Relaxed point defects in BiCs3Se3 (P213)

Each is one defect in a periodic cell, named by the atoms that it adds and removes. Nearby atoms may have rearranged, and its site needn't be the most stable one. Unless it was free, the lattice is the bulk crystal's, which may come from another functional.

Se in place of one Cs atom (Bi8Cs23Se25, charge -1), loosely relaxed in r2SCAN+rVV10:
56
Lattice="10.5381 10.5381 0 10.5381 0 -10.5381 0 10.5381 -10.5381" pbc="T T T"
Bi 18.085 18.72 -18.774
Se 17.289 16.087 -18.419
Bi 13.668 13.579 -18.151
Se 11.192 13.412 -17.159
Cs 11.276 9.973 -17.021
Cs 20.433 16.464 -16.451
Se 7.926 8.966 -16.223
Se 13.218 17.302 -15.403
Cs 15.149 9.893 -15.164
Cs 15.213 20.436 -15.167
Cs 16.635 16.521 -15.022
Se 16.407 13.077 -14.199
Cs 12.547 13.919 -13.859
Bi 8.246 12.784 -13.506
Se 11.98 10.128 -13.314
Bi 18.873 12.794 -13.265
Se 9.105 15.305 -13.214
Se 9.146 4.78 -13.145
Bi 12.761 7.588 -12.975
Bi 12.888 18.156 -12.885
Cs 8.624 8.616 -12.496
Se 15.27 7.828 -12.077
Se 4.884 7.963 -12.075
Cs 14.985 11.244 -11.329
Cs 4.29 11.354 -11.268
Cs 6.006 15.171 -11.196
Cs 16.462 15.307 -11.19
Se 7.897 11.982 -10.983
Se 18.237 12.38 -10.638
Se 13.305 3.862 -10.134
Se 13.227 14.332 -10.12
Cs 11.227 11.195 -9.953
Se 19.587 10.401 -9.844
Cs 9.755 14.964 -9.748
Cs 9.938 4.383 -9.646
Se 10.118 7.935 -9.084
Se 10.08 18.4 -9.095
Cs 3.347 7.332 -8.672
Cs 13.932 7.156 -8.609
Bi 7.594 8.294 -8.253
Se 6.782 5.772 -7.932
Se 14.373 10.991 -7.894
Se 3.948 11.036 -7.844
Bi 13.584 13.529 -7.589
Cs 7.269 12.499 -7.151
Cs 7.394 1.869 -7.08
Se 11.055 13.21 -6.772
Cs 11.384 9.766 -6.11
Cs 9.901 6.006 -5.912
Se 7.916 9.089 -5.715
Se 2.626 6.811 -4.966
Cs 6.049 6.053 -4.504
Se 5.721 2.622 -3.76
Cs 1.992 3.328 -3.304
Se 12.037 10.107 -2.675
Cs 8.805 8.443 -2.082

Se in place of one Cs atom (Bi8Cs23Se25, charge -3), loosely relaxed in r2SCAN+rVV10:
56
Lattice="10.5381 10.5381 0 10.5381 0 -10.5381 0 10.5381 -10.5381" pbc="T T T"
Cs 11.335 11.144 -20.561
Bi 18.106 18.775 -18.691
Se 17.39 16.223 -18.328
Bi 13.576 13.574 -18.094
Se 11.051 13.203 -17.292
Cs 11.41 9.782 -16.605
Cs 20.501 16.536 -16.406
Se 7.96 9.028 -16.158
Se 13.231 17.461 -15.76
Cs 15.308 9.981 -15.171
Cs 15.171 20.463 -15.022
Cs 16.605 16.723 -14.852
Se 16.237 13.275 -14.282
Cs 12.612 14.058 -13.78
Bi 18.781 12.805 -13.559
Bi 8.351 12.986 -13.454
Bi 12.242 18.237 -13.373
Se 9.146 4.778 -13.237
Se 12.257 10.328 -13.22
Se 9.168 15.522 -13.123
Bi 12.916 7.779 -12.797
Cs 9.076 8.931 -12.251
Se 14.515 18.256 -12.085
Se 15.471 7.982 -12.015
Cs 4.613 11.228 -11.318
Cs 14.993 11.434 -11.2
Cs 6.057 15.257 -11.129
Cs 16.642 15.469 -11.123
Se 18.505 12.035 -10.999
Se 8.057 12.221 -10.953
Se 6.363 8.514 -10.182
Se 13.314 3.755 -10.129
Se 13.415 14.421 -10.071
Cs 9.847 4.394 -9.786
Cs 10.003 14.955 -9.701
Se 10.523 7.74 -9.243
Se 10.082 18.516 -9.013
Cs 14 7.281 -8.687
Cs 3.564 7.169 -8.503
Bi 7.943 7.83 -8.144
Se 3.811 11.056 -7.874
Se 14.577 11.031 -7.774
Se 6.888 5.243 -7.736
Bi 13.734 13.572 -7.566
Cs 7.354 12.253 -7.286
Cs 7.372 1.835 -7.122
Se 11.209 13.396 -6.675
Cs 11.329 9.941 -6.508
Cs 9.996 5.93 -5.866
Se 8.008 9.205 -5.455
Se 2.697 6.865 -4.771
Cs 6.164 6.154 -4.457
Se 5.797 2.701 -3.704
Cs 2.052 3.449 -3.341
Se 11.887 10.377 -2.935
Cs 8.565 8.714 -1.922

Se in place of one Cs atom (Bi8Cs23Se25, charge +2, atomic moments summing to 0.6 μB), loosely relaxed in r2SCAN+rVV10:
56
Lattice="10.5381 10.5381 0 10.5381 0 -10.5381 0 10.5381 -10.5381" pbc="T T T"
Se 17.426 16.567 -18.572
Bi 17.887 19.145 -18.622
Se 10.492 12.599 -18.172
Bi 13.177 13.387 -18.247
Cs 11.418 9.682 -16.517
Cs 20.469 16.563 -16.54
Se 7.908 9.159 -16.113
Se 13.12 17.213 -15.314
Cs 15.244 9.823 -15.115
Cs 16.581 16.527 -15.07
Cs 15.09 20.398 -15.05
Se 16.592 12.965 -14.172
Bi 19.158 12.83 -13.683
Cs 12.534 13.909 -13.626
Bi 8.191 12.744 -13.446
Se 9.176 4.83 -13.347
Se 9.109 15.259 -13.286
Se 12.09 10.158 -13.126
Bi 12.85 7.594 -12.859
Bi 12.826 18.051 -12.776
Cs 8.607 8.714 -12.4
Se 4.851 7.83 -12.045
Se 15.375 7.859 -12.036
Cs 4.29 11.28 -11.226
Cs 15.05 11.253 -11.221
Cs 16.55 15.147 -11.222
Cs 6.002 15.18 -11.193
Se 18.682 11.905 -11.012
Se 7.885 12.073 -10.881
Se 13.3 3.879 -10.094
Cs 9.848 4.619 -10.001
Se 13.26 14.35 -10.031
Cs 11.184 11.219 -9.853
Cs 9.815 15.147 -9.823
Se 10.013 0.551 -9.609
Se 9.914 19.135 -9.225
Se 10.191 7.936 -9.045
Cs 3.546 7.234 -8.612
Cs 13.858 7.273 -8.615
Bi 7.649 8.181 -8.285
Se 6.875 5.636 -7.983
Se 14.288 10.986 -7.812
Se 3.836 11.075 -7.758
Bi 13.489 13.527 -7.495
Cs 7.299 12.342 -7.253
Cs 6.942 2.056 -7.034
Se 10.933 13.235 -6.754
Cs 9.959 5.711 -6.064
Cs 11.353 9.742 -5.987
Se 7.937 8.938 -5.749
Se 2.647 6.761 -4.85
Cs 6.067 5.979 -4.522
Se 5.658 2.585 -3.654
Cs 2.08 3.349 -3.356
Se 11.934 10.012 -2.482
Cs 8.595 8.473 -2.178

Se in place of one Cs atom (Bi8Cs23Se25, charge -2, atomic moments summing to 0.6 μB), loosely relaxed in r2SCAN+rVV10:
56
Lattice="10.5381 10.5381 0 10.5381 0 -10.5381 0 10.5381 -10.5381" pbc="T T T"
Cs 11.32 11.171 -20.516
Bi 18.129 18.773 -18.732
Se 17.388 16.228 -18.362
Bi 13.587 13.571 -18.085
Se 11.062 13.196 -17.285
Cs 11.413 9.784 -16.609
Cs 20.502 16.536 -16.416
Se 7.956 9.054 -16.207
Se 13.243 17.461 -15.683
Cs 15.302 9.969 -15.177
Cs 15.211 20.479 -15.047
Cs 16.643 16.698 -14.9
Se 16.28 13.251 -14.292
Cs 12.596 14.025 -13.777
Bi 18.817 12.849 -13.526
Bi 8.352 12.985 -13.459
Bi 12.35 18.243 -13.28
Se 9.158 4.819 -13.206
Se 12.236 10.29 -13.209
Se 9.162 15.523 -13.111
Bi 12.937 7.754 -12.82
Cs 9.023 8.917 -12.261
Se 14.737 18.244 -12.095
Se 15.481 7.989 -12.019
Cs 4.572 11.294 -11.348
Cs 14.979 11.43 -11.206
Cs 6.046 15.255 -11.143
Cs 16.642 15.393 -11.109
Se 18.506 12.045 -10.986
Se 8.027 12.197 -10.964
Se 6.185 8.465 -10.227
Se 13.311 3.786 -10.109
Se 13.406 14.418 -10.058
Cs 9.869 4.4 -9.769
Cs 9.987 14.922 -9.705
Se 10.411 7.763 -9.124
Se 10.11 18.495 -9.052
Cs 13.986 7.288 -8.681
Cs 3.427 7.157 -8.52
Bi 7.867 7.913 -8.169
Se 3.834 11.058 -7.886
Se 14.558 11.027 -7.787
Se 6.974 5.381 -7.721
Bi 13.694 13.552 -7.554
Cs 7.347 12.344 -7.279
Cs 7.349 1.877 -7.133
Se 11.177 13.372 -6.66
Cs 11.378 9.939 -6.455
Cs 10.035 5.902 -5.842
Se 8.019 9.089 -5.602
Se 2.71 6.849 -4.787
Cs 6.154 6.133 -4.431
Se 5.806 2.706 -3.739
Cs 2.058 3.454 -3.335
Se 11.89 10.343 -2.889
Cs 8.58 8.717 -1.941

Cs in place of one Se atom (Bi8Cs25Se23, charge +1), loosely relaxed in r2SCAN+rVV10:
56
Lattice="10.5381 10.5381 0 10.5381 0 -10.5381 0 10.5381 -10.5381" pbc="T T T"
Cs 11.146 11.352 -20.409
Bi 18.35 19.064 -18.949
Se 17.372 16.634 -18.533
Bi 13.531 14.06 -18.317
Se 13.811 11.371 -18.034
Cs 11.648 8.939 -16.798
Cs 20.327 16.337 -16.537
Se 8.205 9.472 -16.435
Cs 10.813 12.277 -15.998
Se 13.138 17.414 -15.325
Cs 15.205 9.851 -15.172
Cs 15.263 20.372 -15.203
Cs 16.585 16.637 -15.107
Se 16.276 13.168 -14.264
Se 9.29 14.672 -13.592
Bi 18.795 12.884 -13.453
Cs 12.978 14.316 -13.507
Se 12.03 9.956 -13.363
Bi 7.919 12.374 -13.405
Se 9.015 4.896 -13.225
Bi 12.923 7.429 -12.885
Bi 12.82 18.235 -12.79
Cs 8.65 8.532 -12.439
Se 15.43 7.873 -12.078
Se 4.84 7.919 -12.031
Cs 14.982 11.28 -11.315
Cs 16.506 15.218 -11.153
Cs 5.845 15.103 -11.066
Cs 4.357 11.293 -11.007
Se 18.409 12.13 -10.898
Se 7.781 11.933 -10.789
Se 13.063 3.898 -10.431
Cs 11.164 11.215 -10.086
Se 13.202 14.349 -10.04
Cs 9.679 15.037 -10.018
Cs 9.771 4.597 -9.828
Se 10.275 18.448 -9.3
Se 10.096 7.999 -9.049
Cs 3.509 7.058 -8.688
Cs 13.905 7.288 -8.672
Bi 7.58 8.266 -8.208
Se 6.848 5.703 -7.88
Se 14.145 10.993 -7.87
Bi 13.281 13.503 -7.5
Cs 6.707 2.101 -7.262
Cs 6.827 12.548 -7.226
Se 10.713 13.152 -6.946
Cs 10.005 5.964 -6.026
Cs 11.276 9.827 -6.034
Se 7.903 9.013 -5.67
Se 2.79 6.396 -4.793
Cs 6.249 5.926 -4.375
Se 5.485 2.566 -3.611
Cs 1.857 3.231 -3.344
Se 12.055 10.212 -2.584
Cs 8.6 8.826 -1.977

Cs in place of one Se atom (Bi8Cs25Se23, charge +3), loosely relaxed in r2SCAN+rVV10:
56
Lattice="10.5381 10.5381 0 10.5381 0 -10.5381 0 10.5381 -10.5381" pbc="T T T"
Cs 11.223 11.162 -20.406
Bi 17.811 18.735 -18.75
Se 16.975 16.04 -18.376
Bi 14.171 14.785 -18.053
Se 13.735 12.239 -17.507
Cs 11.554 9.085 -17.035
Cs 20.261 16.271 -16.588
Se 8.003 9.146 -16.369
Cs 10.473 12.304 -15.906
Se 13.272 17.249 -15.431
Cs 15.199 9.919 -15.288
Cs 15.15 20.344 -15.177
Cs 16.727 16.657 -14.891
Se 16.541 13.114 -14.279
Cs 13.124 14.023 -13.711
Se 11.948 10.047 -13.59
Se 9.204 14.638 -13.599
Bi 19.018 12.88 -13.369
Bi 7.83 12.351 -13.337
Se 9.232 4.901 -13.185
Bi 12.802 7.516 -13.11
Bi 12.853 18.039 -12.856
Cs 8.64 8.529 -12.428
Se 15.308 7.932 -12.293
Se 4.803 7.914 -11.989
Cs 15.148 11.316 -11.347
Cs 6.054 15.31 -11.286
Cs 16.619 15.193 -11.198
Cs 4.322 11.347 -10.994
Se 18.586 12.147 -10.806
Se 7.728 11.945 -10.726
Cs 11.206 11.207 -10.196
Se 13.266 14.302 -10.181
Cs 9.782 14.943 -10.065
Se 13.361 4.194 -9.995
Cs 9.908 4.606 -9.822
Se 9.643 18.37 -9.282
Se 10.147 8.001 -9.064
Cs 13.769 7.686 -8.982
Cs 3.666 6.83 -8.651
Bi 7.616 8.188 -8.286
Se 7.014 5.59 -7.917
Se 14.216 11.001 -7.919
Bi 13.384 13.517 -7.624
Cs 6.746 2.04 -7.208
Cs 7.27 12.407 -7.119
Se 10.844 13.14 -7
Cs 11.323 9.801 -6.056
Cs 9.962 6.097 -5.871
Se 7.882 8.989 -5.763
Se 2.679 6.518 -5.03
Cs 6.126 5.907 -4.516
Se 5.396 2.542 -3.547
Cs 1.896 3.237 -3.519
Se 12.004 10.014 -2.559
Cs 8.453 8.858 -2.071

Cs in place of one Se atom (Bi8Cs25Se23, charge -1), loosely relaxed in r2SCAN+rVV10:
56
Lattice="10.5381 10.5381 0 10.5381 0 -10.5381 0 10.5381 -10.5381" pbc="T T T"
Cs 11.208 11.186 -20.436
Bi 18.334 18.989 -18.968
Se 17.364 16.557 -18.535
Bi 13.493 13.467 -18.089
Cs 11.65 9.317 -16.883
Se 8.144 9.35 -16.45
Cs 20.405 16.47 -16.548
Cs 10.225 12.336 -15.526
Se 13.193 17.379 -15.467
Cs 15.299 9.847 -15.203
Cs 15.321 20.439 -15.196
Cs 16.622 16.616 -15.13
Se 16.25 13.169 -14.232
Cs 12.899 14.27 -13.551
Bi 18.789 12.845 -13.483
Se 9.403 15.119 -13.523
Se 12.102 10.166 -13.399
Se 8.995 4.876 -13.254
Bi 12.84 7.6 -12.933
Bi 7.648 12.87 -12.946
Bi 12.809 18.144 -12.921
Cs 8.616 8.785 -12.532
Se 4.811 7.86 -12.128
Se 15.342 7.889 -12.058
Cs 4.417 11.338 -11.31
Cs 15.024 11.3 -11.313
Cs 16.499 15.195 -11.154
Cs 5.602 15.165 -10.955
Se 18.471 12.025 -10.944
Se 7.766 11.461 -10.345
Se 12.963 3.736 -10.104
Cs 11.185 11.238 -10.043
Se 13.204 14.365 -10.036
Cs 9.586 14.887 -9.952
Cs 9.674 4.57 -9.858
Se 10.273 18.342 -9.247
Se 10.241 7.958 -9.139
Cs 3.53 7.179 -8.711
Cs 13.876 7.125 -8.635
Bi 7.711 8.444 -8.362
Se 6.848 5.826 -7.959
Se 3.768 10.889 -7.906
Se 14.25 10.975 -7.907
Bi 13.438 13.509 -7.485
Cs 6.766 2.147 -7.124
Cs 7 12.555 -7.107
Se 10.888 13.22 -6.81
Cs 9.974 5.976 -6.104
Cs 11.368 9.831 -6.117
Se 7.998 9.105 -5.762
Se 2.7 6.629 -4.848
Cs 6.193 5.964 -4.434
Se 5.221 2.694 -3.894
Cs 1.811 3.317 -3.305
Se 11.997 10.12 -2.655
Cs 8.68 8.47 -2.04

Cs in place of one Se atom (Bi8Cs25Se23, charge +2, atomic moments summing to 0.6 μB), loosely relaxed in r2SCAN+rVV10:
56
Lattice="10.5381 10.5381 0 10.5381 0 -10.5381 0 10.5381 -10.5381" pbc="T T T"
Cs 11.131 11.296 -20.463
Bi 18.253 18.983 -18.943
Se 17.304 16.525 -18.522
Bi 13.892 14.136 -18.2
Se 13.71 11.525 -17.946
Cs 11.632 8.962 -16.886
Cs 20.329 16.33 -16.583
Se 8.175 9.391 -16.444
Cs 10.677 12.252 -15.886
Se 13.167 17.379 -15.291
Cs 15.226 9.87 -15.199
Cs 15.248 20.372 -15.201
Cs 16.639 16.702 -15.067
Se 16.298 13.197 -14.335
Se 9.24 14.658 -13.591
Bi 18.81 12.892 -13.502
Cs 12.965 14.269 -13.513
Se 12.016 9.996 -13.435
Bi 7.846 12.378 -13.356
Se 9.063 4.894 -13.264
Bi 12.893 7.467 -12.96
Bi 12.848 18.231 -12.765
Cs 8.651 8.541 -12.45
Se 15.398 7.9 -12.154
Se 4.861 7.956 -11.996
Cs 15.004 11.302 -11.36
Cs 5.951 15.204 -11.19
Cs 16.504 15.212 -11.215
Cs 4.341 11.314 -10.991
Se 18.437 12.134 -10.948
Se 7.747 11.95 -10.741
Se 13.172 3.994 -10.167
Cs 11.171 11.207 -10.108
Se 13.218 14.316 -10.056
Cs 9.715 15.008 -10.007
Cs 9.774 4.608 -9.907
Se 10.173 18.429 -9.328
Se 10.14 7.976 -9.07
Cs 3.538 6.958 -8.675
Cs 13.909 7.442 -8.74
Bi 7.611 8.211 -8.267
Se 6.909 5.64 -7.929
Se 14.16 10.977 -7.904
Bi 13.335 13.488 -7.516
Cs 6.72 2.044 -7.318
Cs 7.164 12.45 -7.157
Se 10.776 13.133 -6.927
Cs 10.003 6.001 -5.981
Cs 11.312 9.795 -6.035
Se 7.903 8.99 -5.733
Se 2.762 6.43 -4.862
Cs 6.208 5.912 -4.459
Se 5.424 2.567 -3.585
Cs 1.856 3.244 -3.372
Se 12.07 10.208 -2.592
Cs 8.592 8.816 -2.035

Cs in place of one Bi atom (Bi7Cs25Se24, charge -2), relaxed in r2SCAN+rVV10:
56
Lattice="10.5381 10.5381 0 10.5381 0 -10.5381 0 10.5381 -10.5381" pbc="T T T"
Cs 11.452 11.445 -20.175
Bi 18.028 18.737 -18.755
Se 17.245 16.178 -18.463
Cs 13.943 13.924 -17.685
Se 10.549 13.12 -16.937
Cs 11.369 9.767 -16.555
Cs 20.44 16.448 -16.48
Se 7.859 8.971 -16.226
Se 13.158 17.245 -15.445
Cs 15.11 9.819 -15.173
Cs 15.141 20.436 -15.171
Cs 16.594 16.594 -15.022
Se 16.177 13.159 -14.371
Cs 12.299 13.785 -13.853
Bi 8.352 12.946 -13.687
Bi 18.739 12.866 -13.594
Se 8.979 4.854 -13.22
Se 9.054 15.501 -13.186
Se 12.06 9.951 -13.07
Bi 12.863 18.024 -12.884
Bi 12.943 7.394 -12.729
Cs 8.628 8.621 -12.451
Se 4.851 7.85 -12.104
Se 15.498 7.891 -12.027
Cs 15.045 11.311 -11.37
Cs 4.524 11.362 -11.315
Cs 5.906 15.105 -11.262
Cs 16.455 15.139 -11.171
Se 18.536 12.034 -11.066
Se 8.008 12.058 -11.134
Se 13.121 4.143 -10.539
Se 13.161 14.279 -10.142
Cs 11.17 11.174 -9.909
Cs 9.712 15.045 -9.772
Cs 9.77 4.524 -9.711
Se 9.951 8.01 -9.02
Se 10.02 18.531 -9.043
Cs 13.777 7.225 -8.786
Cs 3.263 7.194 -8.633
Bi 7.393 8.356 -8.128
Se 4.165 10.523 -7.963
Se 6.619 5.796 -7.927
Se 14.283 10.957 -7.915
Bi 13.486 13.495 -7.601
Cs 7.216 1.891 -7.274
Cs 7.239 12.302 -7.295
Se 10.95 13.165 -6.801
Cs 9.82 5.905 -5.975
Cs 11.316 9.711 -6.039
Se 7.899 9.057 -5.573
Se 2.609 6.619 -4.749
Cs 6.06 6.057 -4.48
Se 5.794 2.606 -3.927
Cs 1.908 3.268 -3.339
Se 12.038 10.017 -2.548
Cs 8.641 8.635 -1.904

Cs in place of one Bi atom (Bi7Cs25Se24, charge -1, atomic moments summing to 0.6 μB), relaxed in r2SCAN+rVV10:
56
Lattice="10.5381 10.5381 0 10.5381 0 -10.5381 0 10.5381 -10.5381" pbc="T T T"
Cs 11.395 11.383 -20.239
Bi 18.036 18.739 -18.764
Se 17.234 16.181 -18.467
Cs 14.041 14.015 -17.58
Se 10.63 13.113 -17.016
Cs 11.359 9.716 -16.554
Cs 20.43 16.437 -16.48
Se 7.863 8.987 -16.238
Se 13.158 17.237 -15.435
Cs 15.109 9.817 -15.153
Cs 15.135 20.422 -15.181
Cs 16.607 16.605 -15.01
Se 16.187 13.157 -14.38
Cs 12.318 13.811 -13.792
Bi 8.318 12.922 -13.654
Bi 18.745 12.857 -13.585
Se 8.997 4.842 -13.213
Se 9.026 15.472 -13.191
Se 12.054 9.974 -13.085
Bi 12.855 18.032 -12.876
Bi 12.918 7.431 -12.762
Cs 8.62 8.611 -12.47
Se 4.839 7.858 -12.083
Se 15.472 7.881 -12.044
Cs 4.517 11.348 -11.372
Cs 15.049 11.306 -11.372
Cs 5.894 15.106 -11.262
Cs 16.442 15.134 -11.189
Se 18.53 12.041 -11.052
Se 7.992 12.051 -11.123
Se 13.119 4.095 -10.454
Se 13.163 14.284 -10.133
Cs 11.176 11.178 -9.91
Cs 9.718 15.05 -9.77
Cs 9.736 4.518 -9.728
Se 9.948 7.998 -9.031
Se 10.03 18.523 -9.044
Cs 13.823 7.292 -8.77
Cs 3.274 7.181 -8.639
Bi 7.419 8.32 -8.141
Se 4.102 10.604 -7.971
Se 6.656 5.767 -7.938
Se 14.283 10.961 -7.916
Bi 13.492 13.498 -7.595
Cs 7.198 1.878 -7.266
Cs 7.298 12.319 -7.261
Se 10.956 13.164 -6.803
Cs 9.827 5.92 -5.969
Cs 11.315 9.716 -6.031
Se 7.89 9.038 -5.597
Se 2.603 6.643 -4.773
Cs 6.045 6.05 -4.489
Se 5.772 2.599 -3.899
Cs 1.898 3.282 -3.362
Se 12.039 10.027 -2.554
Cs 8.633 8.634 -1.906

Bi in place of one Cs atom (Bi9Cs23Se24, charge +2), relaxed in r2SCAN+rVV10:
56
Lattice="10.5381 10.5381 0 10.5381 0 -10.5381 0 10.5381 -10.5381" pbc="T T T"
Cs 11.059 11.082 -20.536
Se 20.004 18.592 -19.455
Bi 17.611 18.626 -18.388
Bi 13.388 13.419 -18.188
Se 17.034 16.016 -17.897
Se 10.82 13.19 -17.454
Cs 20.555 16.469 -16.555
Cs 11.057 9.781 -16.512
Se 7.577 8.573 -15.787
Se 13.698 17.029 -15.591
Cs 15.194 10.086 -15.093
Cs 15.006 20.565 -15.136
Bi 16.587 16.604 -15.004
Se 15.991 13.719 -14.558
Bi 18.602 13.218 -13.987
Cs 12.325 13.751 -13.968
Se 8.552 5.275 -13.462
Bi 8.217 12.854 -13.368
Se 12.073 10.215 -13.122
Se 9.067 15.37 -13.109
Bi 13.208 17.59 -12.976
Se 12.11 19.967 -12.991
Bi 12.849 7.678 -12.814
Se 5.266 7.591 -12.503
Cs 8.749 8.761 -12.284
Se 15.366 7.946 -11.969
Se 18.568 12.128 -11.605
Cs 4.514 11.065 -11.282
Cs 15.055 11.409 -11.308
Cs 16.452 15.038 -11.026
Cs 5.934 15.215 -10.981
Se 7.899 12.088 -10.83
Se 13.165 3.609 -10.222
Cs 9.752 4.541 -9.982
Se 13.142 14.422 -10.021
Cs 11.22 11.245 -9.804
Cs 9.727 15.079 -9.649
Se 10.2 7.92 -8.95
Cs 13.743 7.091 -8.711
Cs 3.501 7.179 -8.413
Bi 7.66 8.233 -8.185
Se 3.584 10.849 -7.865
Se 14.399 11.051 -7.894
Se 6.891 5.697 -7.84
Bi 13.534 13.556 -7.516
Cs 7.064 12.348 -7.294
Cs 7.156 2.099 -6.972
Se 11.035 13.171 -6.633
Cs 11.377 9.752 -5.97
Cs 10.057 5.953 -5.835
Se 7.918 9.084 -5.669
Se 2.659 6.927 -4.816
Cs 6.086 6.098 -4.407
Se 5.679 2.659 -3.593
Cs 2.087 3.552 -3.346
Cs 8.542 8.549 -1.951
